Computed properties of Mg2SnPCl3 (P4/mmm)

The formula and the starting structure were drawn at random, so another structure may well be more stable.

The geometry is from PBE (Quantum ESPRESSO, 60 Ry cutoff) under symmetry constraints. Values from the machine-learned potential PET-MAD-S 1.6 follow a separate relaxation.

Computing times, on virtual CPUs of a shared server
Method | k-points | One run
PBE (Quantum ESPRESSO) | 7×7×7 | 2 min on 2 CPUs
PET-MAD-S 1.6 | n/a | under 1 s on 1 CPU
One run is the wall time to compute the 7-atom cell from scratch, at fixed geometry with those k-points, plus any analysis of its bands, orbitals and charges, which differs between methods.

The density of states is a broadened average over interpolated bands, and can be 20% or more from the value at the Fermi level itself. The formation energy's elemental references include orthorhombic P.

Property | Method and value
Formation energy (eV/atom) | PBE gives −1.040, PET-MAD-S 1.6 gives −1.212
Volume per atom (Å³) | PBE gives 23.83, PET-MAD-S 1.6 gives 22.79
Bulk modulus (GPa) | PET-MAD-S 1.6 gives 51
Density of states at E_F (states/eV per atom) | PBE gives 0.11

It has no band gap in PBE.

At 0 K, PET-MAD-S 1.6 finds no imaginary vibration in a supercell of 56 atoms.

data_Mg2SnPCl3
_symmetry_space_group_name_H-M 'P4/mmm'
_symmetry_Int_Tables_number 123
_cell_length_a 5.44
_cell_length_b 5.44
_cell_length_c 5.636
_cell_angle_alpha 90
_cell_angle_beta 90
_cell_angle_gamma 90
loop_
_atom_site_label
_atom_site_fract_x
_atom_site_fract_y
_atom_site_fract_z
Mg1 0 0.5 0
P1 0.5 0.5 0
Cl1 0 0.5 0.5
Cl2 0 0 0
Sn1 0.5 0.5 0.5